Relaxed structures from a DFT study of one Ne atom in hydrogenated amorphous silicon carbonitride (SiCN:H) with 39% H (modelled as Si36N22C28H54)

They can include metastable forms, forms that only their symmetry keeps from distorting, and reference structures, such as a clean host or a free molecule. Many lattices were held, and may come from another functional. Learned potentials proposed many of the starting structures, and made any amorphous part.

A cell of the film with one added Ne (28 C, 54 H, 22 N, 1 Ne and 36 Si atoms), relaxed in r2SCAN+rVV10:
141
Lattice="11.2074 -0.1609 0 -0.1613 11.5685 -0.4409 -0.002 -0.445 11.0987" pbc="T T T"
C 0.99 7.962 -0.187
C 5.537 8.334 -0.245
Si 3.723 2.13 -0.009
H 0.082 8.51 0.107
N 3.325 3.815 0.238
N 8.122 6.807 0.196
Ne 0.037 4.807 0.278
N 6.533 10.945 0.253
C 5.62 2.375 0.355
Si 4.646 6.842 0.417
Si 7.445 5.25 0.555
H 6.261 0.285 0.741
N 5.696 5.446 0.71
H 1.514 7.618 0.699
H 10.062 10.596 0.702
N 9.054 10.544 0.82
Si 2.856 11.015 0.855
H 8.551 7.289 0.982
Si 5.793 9.633 1.016
Si 4.866 3.978 1.085
H 5.893 1.799 1.249
N 3.19 1.18 1.337
H 0.634 11.248 1.429
N 4.287 10.219 1.676
H 3.014 8.069 1.76
H 0.36 2.186 1.911
C 3.674 7.222 1.942
C 1.417 10.723 1.983
N 7.055 9.087 2.05
H 1.126 9.668 2.074
C 8.084 4.646 2.205
H 9.179 4.595 2.244
H 3.06 6.345 2.176
H 7.703 3.634 2.41
Si 8.558 9.864 2.372
H 0.557 4.722 2.562
H 6.896 8.236 2.586
H 10.445 10.983 2.618
H 9.515 8.765 2.691
C 4.268 3.608 2.787
H 4.28 7.469 2.81
Si 3.484 1.912 2.946
H 3.546 4.394 3.041
H 7.738 5.293 3.021
H 5.753 1.231 3.33
Si 4.471 10.713 3.347
Si 0.463 2.511 3.361
N 0.491 4.231 3.446
H 5.05 3.637 3.548
C 4.8 0.951 3.801
H 1.287 7.203 3.768
H 5.794 7.435 3.868
N 8.484 10.838 3.92
H 9.418 2.134 4.006
C 1.999 1.733 4.108
Si 1.763 -0.185 4.177
N 10.304 1.687 4.246
H 3.874 6.094 4.162
N 5.823 10.071 4.307
N 2.984 10.507 4.263
Si 10.23 -0.047 4.362
H 7.184 1.902 4.689
C 1.347 6.811 4.794
N 0.239 11.129 4.844
H 5.165 4.691 4.937
Si 0.562 5.104 4.934
H 9.432 5.729 4.973
Si 5.749 8.448 4.959
Si 7.131 11.071 5.026
Si 3.166 6.778 5.242
H 8.201 8.196 5.313
H 0.782 7.514 5.422
Si 5.016 1.271 5.617
C 6.874 1.355 5.589
C 10.057 5.124 5.642
H 9.591 4.137 5.738
C 4.048 8.368 5.786
Si 2.235 2.529 5.859
C 7.336 7.946 5.944
Si 3.419 10.164 5.895
N 1.566 4.144 5.973
H 7.324 4.558 6.044
H 7.282 6.852 6.037
C 4.048 2.642 6.446
Si 4.899 4.374 6.357
H 9.542 1.901 6.568
H 10.048 5.598 6.63
N 4.697 -0.097 6.724
H 0.199 2.156 6.898
C 6.73 4.149 6.872
C 3.694 5.797 6.854
C 7.31 10.65 6.918
Si 0.758 -0.135 6.995
C 1.152 1.666 7.141
Si 7.249 2.342 7.124
C 2.079 10.415 7.165
H 1.637 9.427 7.32
Si 2.08 5.007 7.395
Si 4.207 7.497 7.412
H 10.155 9.713 7.437
C 8.999 1.868 7.52
H 1.111 6.114 7.645
Si 7.204 8.858 7.57
C 10.35 10.775 7.649
H 6.995 4.741 7.755
Si 5.871 -0.175 8.017
N 5.688 8.123 8.043
Si 8.854 0.118 8.227
Si 4.469 2.273 8.277
H 9.54 2.476 8.255
C 6.168 1.594 8.462
H 0.716 8.78 8.737
H 10.791 10.777 8.662
Si 1.601 2.253 8.833
N 2.05 3.952 8.787
N 3.281 8.115 8.792
Si 2.975 11.02 8.775
N 4.667 3.854 8.955
C 4.788 10.585 8.987
H 6.96 6.231 9.165
H 9.139 8.58 9.237
H 5.587 4.095 9.312
C 8.064 8.809 9.331
C 3.155 1.315 9.353
H 7.976 4.062 9.367
Si 4.821 8.776 9.38
H 3.295 6.61 9.663
Si 1.847 8.611 9.677
H 0.482 2.047 9.799
Si 3.315 4.318 9.914
C 8.386 0.445 10.064
Si 6.998 1.861 10.134
Si 7.225 7.313 10.148
H 5.17 -0.362 10.298
C 7.918 3.532 10.327
N 2.389 10.169 10.288
N 3.452 5.907 10.388
H 0.656 6.63 10.357
H 9.294 0.911 10.489
Si 8.02 10.376 10.531
H 8.971 3.298 10.554

A cell of the film with one added Ne (28 C, 54 H, 22 N, 1 Ne and 36 Si atoms), relaxed in r2SCAN+rVV10:
141
Lattice="11.2074 -0.1609 0 -0.1613 11.5685 -0.4409 -0.002 -0.445 11.0987" pbc="T T T"
C 1.003 7.965 -0.166
C 5.537 8.334 -0.244
Si 3.716 2.13 -0.009
H 0.086 8.505 0.117
N 3.32 3.815 0.236
N 8.12 6.804 0.198
N 6.533 10.944 0.254
C 5.613 2.371 0.356
Si 4.646 6.842 0.417
Si 7.441 5.248 0.558
H 6.262 0.284 0.742
N 5.693 5.444 0.711
H 1.532 7.653 0.729
H 10.062 10.59 0.703
N 9.053 10.543 0.822
Si 2.854 11.014 0.856
H 8.54 7.287 0.989
Si 5.792 9.632 1.018
Si 4.861 3.977 1.084
N 3.186 1.18 1.338
H 5.883 1.796 1.252
H 0.634 11.248 1.431
N 4.286 10.22 1.677
H 3.027 8.075 1.773
H 0.359 2.176 1.909
C 3.682 7.223 1.946
C 1.416 10.721 1.985
N 7.054 9.086 2.052
H 1.124 9.667 2.076
C 8.08 4.644 2.208
H 9.174 4.593 2.245
H 3.065 6.349 2.182
H 7.699 3.633 2.412
Si 8.556 9.864 2.374
H 0.553 4.714 2.542
H 6.894 8.237 2.589
H 10.444 10.982 2.62
H 9.513 8.765 2.695
C 4.263 3.607 2.787
H 4.296 7.463 2.811
Si 3.482 1.911 2.947
H 3.541 4.393 3.042
H 7.735 5.291 3.024
H 5.752 1.231 3.332
Si 4.471 10.713 3.349
Si 0.465 2.508 3.357
N 0.503 4.228 3.431
H 5.047 3.637 3.545
C 4.8 0.951 3.802
H 1.3 7.206 3.757
H 5.799 7.436 3.872
N 8.483 10.84 3.922
H 9.419 2.137 4.006
C 1.998 1.73 4.109
Si 1.761 -0.186 4.178
N 10.304 1.689 4.245
H 3.885 6.094 4.162
N 5.823 10.073 4.309
N 2.983 10.507 4.265
Si 10.229 -0.044 4.363
H 7.183 1.903 4.692
C 1.356 6.812 4.783
N 0.237 11.13 4.845
H 5.168 4.685 4.936
Si 0.568 5.106 4.918
H 9.438 5.729 4.919
Si 5.751 8.45 4.962
Si 7.13 11.073 5.028
Si 3.173 6.778 5.239
H 8.203 8.198 5.316
H 0.789 7.513 5.411
Si 5.014 1.271 5.619
C 6.872 1.356 5.592
C 10.056 5.136 5.606
H 9.588 4.152 5.715
C 4.05 8.369 5.787
Si 2.233 2.53 5.858
C 7.338 7.947 5.946
Si 3.417 10.164 5.897
N 1.566 4.146 5.965
H 7.327 4.558 6.049
H 7.284 6.853 6.038
C 4.045 2.642 6.447
Si 4.9 4.372 6.357
H 9.54 1.903 6.571
H 10.034 5.633 6.582
N 4.695 -0.097 6.725
H 0.196 2.159 6.898
C 6.73 4.149 6.876
C 3.697 5.797 6.851
C 7.308 10.65 6.921
Si 0.756 -0.133 6.997
C 1.149 1.669 7.142
Si 7.248 2.343 7.127
C 2.077 10.415 7.166
H 1.633 9.427 7.322
Si 2.082 5.01 7.387
Si 4.207 7.496 7.413
H 10.155 9.714 7.439
C 8.998 1.868 7.523
H 1.115 6.121 7.631
Si 7.205 8.858 7.573
C 10.349 10.776 7.651
H 6.991 4.742 7.759
Si 5.869 -0.174 8.019
N 5.687 8.124 8.045
Si 8.852 0.119 8.23
Si 4.466 2.274 8.278
H 9.539 2.476 8.258
C 6.165 1.594 8.465
H 0.715 8.771 8.745
H 10.79 10.777 8.664
Si 1.597 2.259 8.833
N 2.047 3.958 8.782
N 3.281 8.114 8.793
Si 2.972 11.02 8.777
N 4.665 3.854 8.955
Ne 10.261 5.141 9.045
C 4.786 10.586 8.988
H 6.959 6.229 9.165
H 9.14 8.577 9.239
H 5.584 4.094 9.315
C 8.064 8.807 9.333
C 3.15 1.316 9.354
H 7.962 4.052 9.37
Si 4.82 8.776 9.381
H 3.295 6.611 9.665
Si 1.847 8.606 9.683
H 0.481 2.059 9.804
Si 3.311 4.32 9.913
C 8.383 0.443 10.067
Si 6.993 1.857 10.139
Si 7.226 7.31 10.15
H 5.167 -0.362 10.3
C 7.912 3.526 10.333
N 2.389 10.168 10.29
N 3.452 5.907 10.39
H 0.687 6.612 10.405
H 9.29 0.912 10.492
Si 8.02 10.373 10.533
H 8.967 3.294 10.557

A cell of the film with one added Ne (28 C, 54 H, 22 N, 1 Ne and 36 Si atoms), relaxed in r2SCAN+rVV10:
141
Lattice="11.2074 -0.1609 0 -0.1613 11.5685 -0.4409 -0.002 -0.445 11.0987" pbc="T T T"
C 5.537 8.329 -0.255
C 0.993 7.947 -0.196
Si 3.717 2.124 -0.015
H 0.08 8.489 0.092
N 3.321 3.81 0.23
N 8.121 6.807 0.171
N 6.552 10.934 0.259
C 5.611 2.364 0.353
Si 4.643 6.839 0.409
Si 7.443 5.262 0.575
H 6.269 0.269 0.722
N 5.69 5.442 0.705
H 1.518 7.617 0.694
H 10.076 10.5 0.679
N 9.067 10.494 0.804
Si 2.856 11.006 0.848
H 8.547 7.302 0.951
Si 5.798 9.623 1.011
Si 4.86 3.973 1.08
H 5.875 1.785 1.248
N 3.181 1.173 1.331
H 0.631 11.213 1.421
N 4.293 10.217 1.667
H 3.015 8.073 1.751
H 0.307 2.159 1.94
C 3.673 7.225 1.933
Ne 8.34 1.747 2.009
N 7.055 9.068 2.049
C 1.421 10.702 1.977
H 1.145 9.643 2.075
H 3.058 6.349 2.17
H 9.131 4.569 2.314
C 8.06 4.798 2.277
Si 8.557 9.848 2.365
H 0.516 4.71 2.55
H 6.888 8.223 2.591
H 10.454 11.076 2.595
H 7.517 3.934 2.681
H 9.528 8.765 2.7
C 4.248 3.607 2.78
H 4.28 7.472 2.801
Si 3.476 1.906 2.939
H 3.514 4.387 3.016
H 7.864 5.635 2.962
H 5.752 1.236 3.321
Si 4.475 10.714 3.338
Si 0.45 2.506 3.381
N 0.486 4.227 3.442
H 5.016 3.648 3.552
Si 1.599 11.373 3.728
C 4.801 0.952 3.793
H 1.297 7.196 3.755
H 5.793 7.434 3.858
N 8.489 10.84 3.904
C 1.996 1.724 4.103
H 9.43 2.182 4.137
H 3.885 6.089 4.153
N 10.314 1.708 4.32
N 5.827 10.072 4.298
N 2.989 10.506 4.256
Si 10.232 -0.03 4.366
H 7.186 1.904 4.684
C 1.356 6.808 4.783
N 0.239 11.115 4.836
H 5.18 4.683 4.935
Si 0.566 5.104 4.928
Si 5.751 8.448 4.949
H 9.433 5.724 4.978
Si 7.136 11.07 5.015
Si 3.174 6.773 5.231
H 8.204 8.194 5.301
H 0.793 7.514 5.408
Si 5.02 1.268 5.611
C 6.88 1.354 5.583
C 10.067 5.133 5.65
H 9.603 4.149 5.773
C 4.052 8.365 5.776
Si 2.238 2.522 5.853
C 7.338 7.943 5.931
Si 3.423 10.161 5.887
N 1.571 4.139 5.962
H 7.284 6.85 6.023
H 7.334 4.559 6.054
C 4.052 2.638 6.441
Si 4.906 4.369 6.355
H 9.553 1.906 6.582
H 10.07 5.627 6.628
N 4.701 -0.1 6.719
C 3.7 5.793 6.844
H 0.202 2.149 6.888
C 6.736 4.144 6.877
C 7.313 10.647 6.908
Si 0.76 -0.143 6.987
C 1.154 1.659 7.135
Si 7.253 2.338 7.123
C 2.083 10.409 7.157
H 1.643 9.42 7.311
Si 2.086 5.003 7.384
Si 4.21 7.493 7.402
H 10.158 9.706 7.431
C 9.002 1.865 7.528
H 1.117 6.109 7.635
Si 7.207 8.855 7.557
C 10.353 10.769 7.642
H 6.998 4.728 7.767
Si 5.876 -0.178 8.012
N 5.689 8.123 8.034
Si 8.856 0.111 8.223
Si 4.471 2.268 8.274
H 9.533 2.47 8.272
C 6.173 1.591 8.463
H 0.717 8.772 8.728
H 10.795 10.771 8.655
Si 1.601 2.248 8.826
N 2.052 3.948 8.776
N 3.283 8.11 8.782
Si 2.977 11.013 8.769
N 4.668 3.85 8.95
C 4.792 10.582 8.983
H 6.946 6.219 9.147
H 9.14 8.561 9.221
C 3.154 1.309 9.347
H 5.586 4.089 9.31
C 8.066 8.796 9.313
H 8.016 4.052 9.419
Si 4.821 8.772 9.371
H 3.297 6.605 9.652
Si 1.847 8.6 9.668
H 0.483 2.048 9.794
Si 3.314 4.313 9.907
C 8.389 0.428 10.06
Si 7 1.85 10.142
Si 7.219 7.303 10.125
H 5.17 -0.365 10.295
N 2.391 10.159 10.281
C 7.931 3.515 10.375
N 3.452 5.902 10.38
H 0.669 6.607 10.357
H 9.297 0.895 10.482
Si 8.03 10.354 10.522
H 8.979 3.271 10.622

A cell of the film with one added Ne (28 C, 54 H, 22 N, 1 Ne and 36 Si atoms), relaxed in r2SCAN+rVV10:
141
Lattice="11.2074 -0.1609 0 -0.1613 11.5685 -0.4409 -0.002 -0.445 11.0987" pbc="T T T"
C 0.998 7.961 -0.192
C 5.535 8.336 -0.244
Si 3.719 2.131 -0.009
H 0.088 8.505 0.101
N 3.319 3.816 0.238
N 8.112 6.809 0.207
N 6.531 10.947 0.252
C 5.616 2.377 0.355
Si 4.643 6.845 0.418
Si 7.438 5.249 0.559
H 6.26 0.288 0.742
N 5.689 5.447 0.713
H 1.528 7.632 0.696
H 10.06 10.605 0.705
N 9.051 10.553 0.822
Si 2.854 11.013 0.854
H 8.508 7.301 1.003
Si 5.792 9.635 1.016
Si 4.859 3.979 1.087
N 3.188 1.178 1.337
H 5.889 1.802 1.25
H 0.632 11.24 1.431
N 4.287 10.22 1.677
H 3.013 8.074 1.767
H 0.36 2.169 1.915
C 3.673 7.225 1.944
C 1.417 10.717 1.985
Ne 10.62 6.564 2.106
N 7.056 9.093 2.051
H 1.128 9.662 2.076
H 9.149 4.508 2.242
C 8.059 4.617 2.206
H 3.06 6.348 2.181
H 7.628 3.624 2.404
Si 8.555 9.876 2.375
H 0.605 4.698 2.543
H 6.893 8.249 2.596
H 10.445 10.996 2.619
H 9.513 8.787 2.703
C 4.261 3.607 2.788
H 4.282 7.471 2.811
Si 3.483 1.909 2.947
H 3.538 4.392 3.042
H 7.747 5.274 3.027
H 5.754 1.231 3.331
Si 4.472 10.713 3.348
Si 0.467 2.504 3.361
N 0.503 4.223 3.433
H 5.044 3.638 3.548
C 4.801 0.951 3.802
H 1.308 7.213 3.768
H 5.8 7.438 3.869
N 8.482 10.849 3.923
H 9.422 2.142 4.012
C 2.001 1.726 4.11
Si 1.763 -0.189 4.178
H 3.886 6.095 4.163
N 10.307 1.694 4.254
N 5.825 10.074 4.309
N 2.985 10.504 4.264
Si 10.23 -0.04 4.366
H 7.184 1.905 4.691
C 1.36 6.811 4.79
N 0.238 11.129 4.846
H 5.168 4.687 4.938
Si 0.572 5.103 4.918
H 9.441 5.734 4.946
Si 5.753 8.451 4.961
Si 7.13 11.076 5.029
Si 3.175 6.777 5.242
H 8.206 8.201 5.316
H 0.792 7.508 5.421
Si 5.015 1.272 5.618
C 6.873 1.359 5.591
C 10.063 5.127 5.617
H 9.594 4.142 5.714
C 4.053 8.369 5.787
Si 2.235 2.528 5.859
C 7.341 7.949 5.946
Si 3.421 10.164 5.896
N 1.568 4.145 5.968
H 7.326 4.56 6.048
H 7.288 6.856 6.038
C 4.047 2.643 6.448
Si 4.901 4.373 6.358
H 9.541 1.905 6.569
H 10.053 5.603 6.604
N 4.697 -0.096 6.724
H 0.197 2.158 6.897
C 6.731 4.151 6.876
C 3.697 5.797 6.854
C 7.31 10.652 6.921
Si 0.757 -0.134 6.997
C 1.151 1.668 7.142
Si 7.248 2.345 7.126
C 2.08 10.416 7.164
H 1.637 9.428 7.318
Si 2.081 5.009 7.391
Si 4.211 7.497 7.412
H 10.154 9.715 7.439
C 8.999 1.87 7.521
H 1.111 6.116 7.639
Si 7.207 8.861 7.573
C 10.35 10.777 7.651
H 6.993 4.743 7.76
Si 5.871 -0.173 8.019
N 5.69 8.124 8.046
Si 8.854 0.121 8.229
Si 4.467 2.275 8.279
H 9.539 2.479 8.257
C 6.167 1.596 8.464
H 0.716 8.781 8.732
H 10.791 10.779 8.664
Si 1.598 2.257 8.834
N 2.05 3.955 8.784
N 3.283 8.116 8.789
Si 2.974 11.021 8.775
N 4.666 3.855 8.958
C 4.787 10.587 8.987
H 6.965 6.231 9.165
H 9.14 8.581 9.243
H 5.585 4.095 9.315
C 8.064 8.81 9.335
C 3.152 1.316 9.354
H 7.978 4.065 9.369
Si 4.821 8.778 9.38
H 3.293 6.612 9.663
Si 1.847 8.61 9.671
H 0.481 2.056 9.802
Si 3.312 4.32 9.914
C 8.385 0.448 10.065
Si 6.997 1.863 10.136
Si 7.223 7.313 10.151
H 5.168 -0.361 10.299
C 7.918 3.536 10.329
N 2.388 10.168 10.287
N 3.451 5.909 10.389
H 0.667 6.618 10.367
H 9.293 0.914 10.491
Si 8.019 10.379 10.532
H 8.972 3.305 10.561

A cell of the film with one added Ne (28 C, 54 H, 22 N, 1 Ne and 36 Si atoms), relaxed in r2SCAN+rVV10:
141
Lattice="11.2074 -0.1609 0 -0.1613 11.5685 -0.4409 -0.002 -0.445 11.0987" pbc="T T T"
C 5.531 8.344 -0.264
C 0.986 7.964 -0.203
Si 3.723 2.139 -0.028
H 0.078 8.51 0.092
N 3.323 3.824 0.22
N 8.118 6.82 0.18
N 6.521 10.96 0.238
C 5.62 2.388 0.334
Si 4.642 6.851 0.398
Si 7.444 5.263 0.538
H 6.246 0.298 0.727
N 5.694 5.457 0.691
H 1.512 7.623 0.682
H 10.051 10.629 0.687
N 9.044 10.561 0.805
Si 2.855 11.022 0.839
H 8.551 7.301 0.964
Si 5.786 9.643 0.998
Si 4.865 3.989 1.065
H 5.896 1.814 1.229
N 3.198 1.186 1.319
H 0.632 11.265 1.416
H 3.008 8.073 1.743
N 4.28 10.222 1.661
H 0.416 2.176 1.857
C 3.67 7.227 1.923
N 7.048 9.098 2.03
C 1.414 10.735 1.967
H 1.119 9.681 2.052
H 9.183 4.605 2.218
C 8.088 4.659 2.187
H 3.059 6.348 2.158
H 7.705 3.649 2.395
Si 8.556 9.867 2.354
H 0.667 4.702 2.51
H 6.892 8.244 2.56
H 10.435 10.893 2.613
H 9.494 8.749 2.666
C 4.276 3.612 2.769
H 4.275 7.475 2.792
Si 3.495 1.914 2.928
H 3.557 4.397 3.034
H 7.751 5.309 3.004
H 5.762 1.227 3.313
Si 0.487 2.499 3.308
Si 4.471 10.715 3.331
N 0.515 4.221 3.39
H 5.065 3.637 3.522
C 4.807 0.952 3.783
H 1.261 7.201 3.756
H 9.425 2.077 3.86
H 5.787 7.437 3.851
N 8.481 10.836 3.907
C 2.009 1.732 4.088
H 3.853 6.098 4.141
Si 1.767 -0.179 4.161
N 10.31 1.661 4.154
N 2.985 10.511 4.247
Si 10.233 -0.068 4.333
N 5.82 10.073 4.294
H 7.187 1.905 4.671
C 1.325 6.8 4.779
N 0.241 11.136 4.827
H 5.158 4.7 4.916
Si 0.56 5.078 4.891
Si 5.741 8.45 4.943
Si 7.129 11.075 5.011
H 9.444 5.777 5.082
Si 3.149 6.78 5.224
H 8.191 8.196 5.298
H 9.545 4.031 5.361
H 0.754 7.492 5.412
Si 5.019 1.275 5.599
C 6.876 1.359 5.571
C 10.033 4.99 5.568
Si 2.24 2.529 5.836
C 4.037 8.37 5.767
N 1.575 4.141 5.942
C 7.325 7.95 5.931
Si 3.417 10.169 5.879
H 7.323 4.567 6.026
H 7.27 6.857 6.031
Si 4.895 4.38 6.336
C 4.05 2.646 6.426
H 9.537 1.912 6.544
H 9.993 5.153 6.648
N 4.697 -0.092 6.707
C 3.687 5.802 6.834
H 0.201 2.165 6.876
C 6.726 4.158 6.853
C 7.31 10.658 6.904
Si 0.756 -0.126 6.979
C 1.154 1.674 7.12
Si 7.248 2.352 7.104
C 2.076 10.423 7.148
Ne 10.163 7.411 7.308
H 1.633 9.435 7.303
Si 2.075 5.008 7.368
Si 4.199 7.503 7.393
C 8.998 1.879 7.499
H 10.163 9.735 7.459
H 1.098 6.106 7.612
Si 7.197 8.868 7.555
C 10.353 10.801 7.642
H 6.988 4.748 7.738
Si 5.87 -0.166 8.001
N 5.679 8.133 8.024
Si 8.852 0.132 8.211
H 9.541 2.488 8.231
Si 4.468 2.281 8.258
C 6.168 1.603 8.444
H 0.713 8.807 8.732
H 10.799 10.831 8.653
Si 1.599 2.26 8.814
N 2.047 3.959 8.765
N 3.274 8.122 8.774
Si 2.972 11.027 8.759
N 4.663 3.862 8.936
C 4.785 10.593 8.969
H 6.959 6.245 9.146
H 9.129 8.605 9.232
C 3.153 1.323 9.335
H 5.583 4.105 9.291
H 7.974 4.078 9.35
C 8.052 8.825 9.319
Si 4.814 8.784 9.361
H 3.29 6.619 9.645
Si 1.842 8.619 9.664
H 0.479 2.057 9.778
Si 3.31 4.326 9.894
C 8.383 0.458 10.049
Si 6.999 1.874 10.115
Si 7.22 7.325 10.133
H 5.166 -0.356 10.282
C 7.92 3.546 10.309
H 0.654 6.629 10.345
N 2.39 10.176 10.274
N 3.45 5.914 10.369
H 9.291 0.921 10.475
H 8.975 3.316 10.535
Si 8.008 10.391 10.517

A cell of the film with one added Ne (28 C, 54 H, 22 N, 1 Ne and 36 Si atoms), relaxed in r2SCAN+rVV10:
141
Lattice="11.2074 -0.1609 0 -0.1613 11.5685 -0.4409 -0.002 -0.445 11.0987" pbc="T T T"
C 0.992 7.965 -0.177
C 5.532 8.34 -0.23
Si 3.714 2.135 0.006
H 0.082 8.512 0.117
N 8.108 6.813 0.22
N 3.314 3.82 0.251
N 6.527 10.951 0.265
C 5.61 2.381 0.372
Si 4.638 6.85 0.433
Si 7.432 5.255 0.577
N 5.683 5.452 0.729
H 1.521 7.636 0.712
H 10.056 10.602 0.719
H 6.258 0.292 0.757
N 9.048 10.556 0.837
Si 2.85 11.017 0.869
H 8.504 7.306 1.016
Si 5.788 9.64 1.03
Si 4.853 3.984 1.102
H 5.883 1.805 1.266
N 3.181 1.183 1.351
H 0.626 11.23 1.444
N 4.284 10.225 1.691
H 3.008 8.08 1.777
H 0.342 2.166 1.935
C 3.668 7.233 1.958
C 1.414 10.716 2
Ne 10.584 6.566 2.146
N 7.052 9.097 2.067
H 1.134 9.658 2.093
C 8.049 4.634 2.23
H 3.055 6.357 2.197
H 9.133 4.471 2.254
Si 8.55 9.882 2.389
H 7.569 3.672 2.466
H 0.564 4.703 2.553
H 6.884 8.258 2.617
H 10.446 11.027 2.63
H 9.515 8.799 2.719
C 4.247 3.614 2.802
H 4.276 7.483 2.825
Si 3.476 1.914 2.961
H 3.515 4.394 3.045
H 7.785 5.33 3.036
H 5.748 1.239 3.345
Si 0.46 2.508 3.38
N 0.507 4.227 3.446
Si 4.468 10.72 3.362
H 5.021 3.653 3.569
C 4.796 0.958 3.816
H 1.316 7.21 3.771
H 5.797 7.447 3.881
N 8.479 10.857 3.934
H 9.418 2.159 4.046
C 1.994 1.729 4.125
Si 1.757 -0.186 4.192
H 3.892 6.102 4.177
N 10.302 1.707 4.283
N 5.821 10.081 4.323
N 2.981 10.51 4.278
Si 10.226 -0.028 4.382
H 7.18 1.912 4.707
C 1.362 6.815 4.795
Si 0.571 5.109 4.929
N 0.232 11.133 4.86
H 5.167 4.689 4.953
H 9.45 5.766 4.96
Si 5.75 8.458 4.976
Si 7.127 11.083 5.043
Si 3.176 6.782 5.254
H 8.203 8.209 5.332
H 0.792 7.518 5.419
Si 5.011 1.278 5.633
C 6.869 1.365 5.607
C 10.063 5.146 5.626
H 9.58 4.167 5.715
C 4.05 8.375 5.801
Si 2.23 2.532 5.873
Si 3.417 10.169 5.91
N 1.562 4.149 5.981
C 7.337 7.956 5.96
H 7.323 4.566 6.066
H 7.284 6.862 6.051
Si 4.897 4.377 6.374
C 4.043 2.648 6.462
H 9.537 1.912 6.586
H 10.058 5.615 6.617
N 4.693 -0.091 6.739
H 0.193 2.162 6.911
C 6.727 4.156 6.893
C 3.694 5.802 6.866
C 7.306 10.658 6.935
Si 0.753 -0.13 7.011
Si 7.244 2.35 7.142
C 1.146 1.672 7.156
C 2.076 10.42 7.178
H 1.633 9.432 7.332
Si 2.077 5.014 7.403
Si 4.207 7.502 7.426
C 8.995 1.876 7.538
H 10.15 9.72 7.456
Si 7.203 8.866 7.587
H 1.107 6.121 7.652
C 10.345 10.783 7.666
H 6.988 4.747 7.777
Si 5.867 -0.167 8.034
N 5.686 8.129 8.06
Si 8.849 0.127 8.245
Si 4.463 2.28 8.293
H 9.534 2.485 8.274
C 6.163 1.601 8.48
H 0.712 8.784 8.746
H 10.787 10.786 8.679
Si 1.595 2.262 8.848
N 2.046 3.961 8.797
N 3.278 8.12 8.803
Si 2.969 11.025 8.789
N 4.662 3.86 8.971
C 4.783 10.591 9.002
H 6.961 6.236 9.178
H 5.58 4.099 9.33
H 9.136 8.585 9.255
C 8.061 8.814 9.349
C 3.147 1.321 9.368
H 7.978 4.069 9.389
Si 4.817 8.782 9.394
H 3.29 6.617 9.678
Si 1.842 8.614 9.686
H 0.477 2.062 9.816
Si 3.307 4.325 9.928
C 8.381 0.452 10.081
Si 6.992 1.868 10.153
Si 7.219 7.317 10.164
H 5.164 -0.357 10.314
C 7.913 3.539 10.349
N 2.383 10.172 10.301
N 3.447 5.914 10.403
H 0.66 6.623 10.383
H 9.289 0.918 10.505
Si 8.015 10.383 10.546
H 8.966 3.306 10.584
